Relaxed surfaces of LaPt2Sn (P63/mmc)

Miller indices refer to the conventional cell with roughly a = 4.6 Å, c = 9.4 Å. A slab's termination, or an adsorbate's site, needn't be the most stable one. Unless it was free, the lattice is the bulk crystal's, which may come from another functional.

A (10-12) slab with C added as an adsorbate (1 C, 12 La, 24 Pt and 12 Sn atoms), relaxed in RPBE with the first 30 atoms held:
49
Lattice="9.3623 0 0 0 12.6288 0 0 0 24.996" pbc="T T F"
Pt 2.341 3.553 7.112
Pt 7.022 3.553 7.112
La 0 10.776 7.701
La 4.681 10.776 7.701
Sn 2.341 0.96 7.835
Sn 7.022 0.96 7.835
Sn 0 7.305 8.071
Sn 4.681 7.305 8.071
Pt 2.341 8.787 8.056
Pt 7.022 8.787 8.056
Pt 2.341 5.966 8.647
Pt 7.022 5.966 8.647
La 0 3.639 8.693
La 4.681 3.639 8.693
Pt 0 0.555 9.341
Pt 4.681 0.555 9.341
Pt 2.341 11.199 9.616
Pt 7.022 11.199 9.616
Pt 0 6.181 10.616
Pt 4.681 6.181 10.616
La 2.341 8.349 10.933
La 7.022 8.349 10.933
Sn 2.341 4.821 11.248
Sn 7.022 4.821 11.248
Sn 0 11.135 11.248
Sn 4.681 11.135 11.248
La 2.341 1.292 11.563
La 7.022 1.292 11.563
Pt 0 3.46 11.879
Pt 4.681 3.46 11.879
Pt 2.341 11.137 12.703
Pt 7.022 11.025 12.904
Pt 0.015 9.116 13.201
Pt 4.666 9.116 13.201
Pt 7.022 3.715 13.837
Pt 2.341 3.765 13.801
La 0.022 6.023 13.798
La 4.659 6.023 13.798
Pt 7.022 0.868 14.437
Sn 4.71 2.407 14.482
Sn 9.333 2.407 14.482
C 2.341 11.911 14.545
Sn 2.341 8.666 14.714
Sn 7.022 8.71 14.739
Pt 2.34 1.179 14.866
La 4.791 11.429 14.978
La 9.252 11.429 14.977
Pt 2.341 6.092 15.441
Pt 7.022 6.113 15.362

A (10-12) slab with C added as an adsorbate (1 C, 12 La, 24 Pt and 12 Sn atoms), relaxed in RPBE with the first 30 atoms held:
49
Lattice="9.3623 0 0 0 12.6288 0 0 0 24.996" pbc="T T F"
Pt 2.341 3.553 7.112
Pt 7.022 3.553 7.112
La 0 10.776 7.701
La 4.681 10.776 7.701
Sn 2.341 0.96 7.835
Sn 7.022 0.96 7.835
Sn 0 7.305 8.071
Sn 4.681 7.305 8.071
Pt 2.341 8.787 8.056
Pt 7.022 8.787 8.056
Pt 2.341 5.966 8.647
Pt 7.022 5.966 8.647
La 0 3.639 8.693
La 4.681 3.639 8.693
Pt 0 0.555 9.341
Pt 4.681 0.555 9.341
Pt 2.341 11.199 9.616
Pt 7.022 11.199 9.616
Pt 0 6.181 10.616
Pt 4.681 6.181 10.616
La 2.341 8.349 10.933
La 7.022 8.349 10.933
Sn 2.341 4.821 11.248
Sn 7.022 4.821 11.248
Sn 0 11.135 11.248
Sn 4.681 11.135 11.248
La 2.341 1.292 11.563
La 7.022 1.292 11.563
Pt 0 3.46 11.879
Pt 4.681 3.46 11.879
Pt 2.34 10.994 12.831
Pt 7.022 11.045 12.768
Pt 0.055 8.982 13.098
Pt 4.626 8.982 13.098
Pt 2.341 3.646 13.788
La 4.783 5.871 13.957
La 9.26 5.871 13.957
Sn 0.029 2.215 14.325
Sn 4.652 2.213 14.324
Pt 7.022 0.697 14.428
Pt 2.34 0.788 14.406
Sn 7.022 8.855 14.457
Sn 2.341 8.588 14.645
La 0.039 11.407 14.771
La 4.642 11.407 14.771
Pt 7.021 3.39 14.985
Pt 2.341 6.008 15.36
C 7.023 4.977 15.879
Pt 7.021 6.806 16.094

A (10-12) slab (12 La, 24 Pt and 12 Sn atoms), relaxed in RPBE with the first 30 atoms held:
48
Lattice="9.3623 0 0 0 12.6288 0 0 0 24.996" pbc="T T F"
Pt 2.341 3.553 7.112
Pt 7.022 3.553 7.112
La 0 10.776 7.701
La 4.681 10.776 7.701
Sn 2.341 0.96 7.835
Sn 7.022 0.96 7.835
Sn 0 7.305 8.071
Sn 4.681 7.305 8.071
Pt 2.341 8.787 8.056
Pt 7.022 8.787 8.056
Pt 2.341 5.966 8.647
Pt 7.022 5.966 8.647
La 0 3.639 8.693
La 4.681 3.639 8.693
Pt 0 0.555 9.341
Pt 4.681 0.555 9.341
Pt 2.341 11.199 9.616
Pt 7.022 11.199 9.616
Pt 0 6.181 10.616
Pt 4.681 6.181 10.616
La 2.341 8.349 10.933
La 7.022 8.349 10.933
Sn 2.341 4.821 11.248
Sn 7.022 4.821 11.248
Sn 0 11.135 11.248
Sn 4.681 11.135 11.248
La 2.341 1.292 11.563
La 7.022 1.292 11.563
Pt 0 3.46 11.879
Pt 4.681 3.46 11.879
Pt 2.341 11.058 12.874
Pt 7.022 11.059 12.874
Pt 0 9.083 13.155
Pt 4.681 9.083 13.155
Pt 2.341 3.668 13.833
Pt 7.022 3.669 13.835
La 0 5.992 13.802
La 4.681 5.991 13.803
Pt 2.341 0.844 14.439
Pt 7.022 0.844 14.439
Sn 0 2.326 14.421
Sn 4.681 2.326 14.421
Sn 2.341 8.667 14.662
Sn 7.022 8.667 14.662
La 0 11.488 14.796
La 4.681 11.488 14.796
Pt 2.34 6.074 15.384
Pt 7.022 6.075 15.387

A (10-12) slab with CH3 added as an adsorbate (1 C, 3 H, 12 La, 24 Pt and 12 Sn atoms), relaxed in RPBE with the first 30 atoms held:
52
Lattice="9.3623 0 0 0 12.6288 0 0 0 24.996" pbc="T T F"
Pt 2.341 3.553 7.112
Pt 7.022 3.553 7.112
La 0 10.776 7.701
La 4.681 10.776 7.701
Sn 2.341 0.96 7.835
Sn 7.022 0.96 7.835
Sn 0 7.305 8.071
Sn 4.681 7.305 8.071
Pt 2.341 8.787 8.056
Pt 7.022 8.787 8.056
Pt 2.341 5.966 8.647
Pt 7.022 5.966 8.647
La 0 3.639 8.693
La 4.681 3.639 8.693
Pt 0 0.555 9.341
Pt 4.681 0.555 9.341
Pt 2.341 11.199 9.616
Pt 7.022 11.199 9.616
Pt 0 6.181 10.616
Pt 4.681 6.181 10.616
La 2.341 8.349 10.933
La 7.022 8.349 10.933
Sn 2.341 4.821 11.248
Sn 7.022 4.821 11.248
Sn 0 11.135 11.248
Sn 4.681 11.135 11.248
La 2.341 1.292 11.563
La 7.022 1.292 11.563
Pt 0 3.46 11.879
Pt 4.681 3.46 11.879
Pt 2.341 11.103 12.828
Pt 7.021 11.049 12.868
Pt 4.683 9.069 13.154
Pt 9.359 9.07 13.154
Pt 7.022 3.671 13.839
La 4.71 5.985 13.818
La 9.334 5.988 13.817
Pt 2.342 3.75 13.867
Pt 7.022 0.837 14.433
Pt 2.341 0.873 14.421
Sn 0.002 2.331 14.412
Sn 4.68 2.331 14.413
Sn 2.339 8.675 14.631
Sn 7.021 8.676 14.686
La 0.004 11.481 14.775
La 4.677 11.481 14.776
Pt 7.02 6.083 15.425
Pt 2.342 5.977 15.491
C 2.332 6.785 17.411
H 1.416 7.357 17.622
H 3.209 7.417 17.617
H 2.364 5.895 18.064

A (10-12) slab with CH3 added as an adsorbate (1 C, 3 H, 12 La, 24 Pt and 12 Sn atoms), relaxed in RPBE with the first 30 atoms held:
52
Lattice="9.3623 0 0 0 12.6288 0 0 0 24.996" pbc="T T F"
Pt 2.341 3.553 7.112
Pt 7.022 3.553 7.112
La 0 10.776 7.701
La 4.681 10.776 7.701
Sn 2.341 0.96 7.835
Sn 7.022 0.96 7.835
Sn 0 7.305 8.071
Sn 4.681 7.305 8.071
Pt 2.341 8.787 8.056
Pt 7.022 8.787 8.056
Pt 2.341 5.966 8.647
Pt 7.022 5.966 8.647
La 0 3.639 8.693
La 4.681 3.639 8.693
Pt 0 0.555 9.341
Pt 4.681 0.555 9.341
Pt 2.341 11.199 9.616
Pt 7.022 11.199 9.616
Pt 0 6.181 10.616
Pt 4.681 6.181 10.616
La 2.341 8.349 10.933
La 7.022 8.349 10.933
Sn 2.341 4.821 11.248
Sn 7.022 4.821 11.248
Sn 0 11.135 11.248
Sn 4.681 11.135 11.248
La 2.341 1.292 11.563
La 7.022 1.292 11.563
Pt 0 3.46 11.879
Pt 4.681 3.46 11.879
Pt 7.018 11.041 12.849
Pt 2.341 11.039 12.85
Pt 4.679 9.1 13.214
Pt 9.353 9.104 13.208
Pt 2.342 3.62 13.799
Pt 7.021 3.669 13.847
La 4.69 5.976 13.806
La 9.347 5.973 13.805
Pt 2.342 0.821 14.442
Pt 7.025 0.837 14.434
Sn 4.688 2.324 14.429
Sn 9.359 2.326 14.427
Sn 2.327 8.593 14.61
Sn 7.018 8.667 14.683
La 4.691 11.513 14.794
La 9.346 11.51 14.801
Pt 2.336 6.003 15.364
Pt 7.018 6.074 15.408
C 2.285 9.696 16.629
H 2.316 10.803 16.597
H 3.136 9.344 17.23
H 1.372 9.385 17.159

A (10-12) slab with CH3 added as an adsorbate (1 C, 3 H, 12 La, 24 Pt and 12 Sn atoms), relaxed in RPBE with the first 30 atoms held:
52
Lattice="9.3623 0 0 0 12.6288 0 0 0 24.996" pbc="T T F"
Pt 2.341 3.553 7.112
Pt 7.022 3.553 7.112
La 0 10.776 7.701
La 4.681 10.776 7.701
Sn 2.341 0.96 7.835
Sn 7.022 0.96 7.835
Sn 0 7.305 8.071
Sn 4.681 7.305 8.071
Pt 2.341 8.787 8.056
Pt 7.022 8.787 8.056
Pt 2.341 5.966 8.647
Pt 7.022 5.966 8.647
La 0 3.639 8.693
La 4.681 3.639 8.693
Pt 0 0.555 9.341
Pt 4.681 0.555 9.341
Pt 2.341 11.199 9.616
Pt 7.022 11.199 9.616
Pt 0 6.181 10.616
Pt 4.681 6.181 10.616
La 2.341 8.349 10.933
La 7.022 8.349 10.933
Sn 2.341 4.821 11.248
Sn 7.022 4.821 11.248
Sn 0 11.135 11.248
Sn 4.681 11.135 11.248
La 2.341 1.292 11.563
La 7.022 1.292 11.563
Pt 0 3.46 11.879
Pt 4.681 3.46 11.879
Pt 7.022 10.955 12.775
Pt 2.341 11.061 12.907
Pt 0.007 9.113 13.185
Pt 4.674 9.113 13.185
Pt 7.022 3.586 13.805
Pt 2.341 3.735 13.849
La 0.037 6.028 13.773
La 4.644 6.028 13.773
Pt 2.341 0.872 14.424
Sn 0.035 2.405 14.472
Sn 4.647 2.405 14.472
Sn 7.022 8.611 14.627
Sn 2.341 8.727 14.678
La 4.784 11.593 14.766
La 9.259 11.593 14.766
Pt 7.022 1.083 15.005
Pt 7.022 6.002 15.286
Pt 2.341 6.142 15.405
H 7.022 11.253 16.526
C 7.022 12.359 16.685
H 6.151 12.571 17.334
H 7.893 12.571 17.334
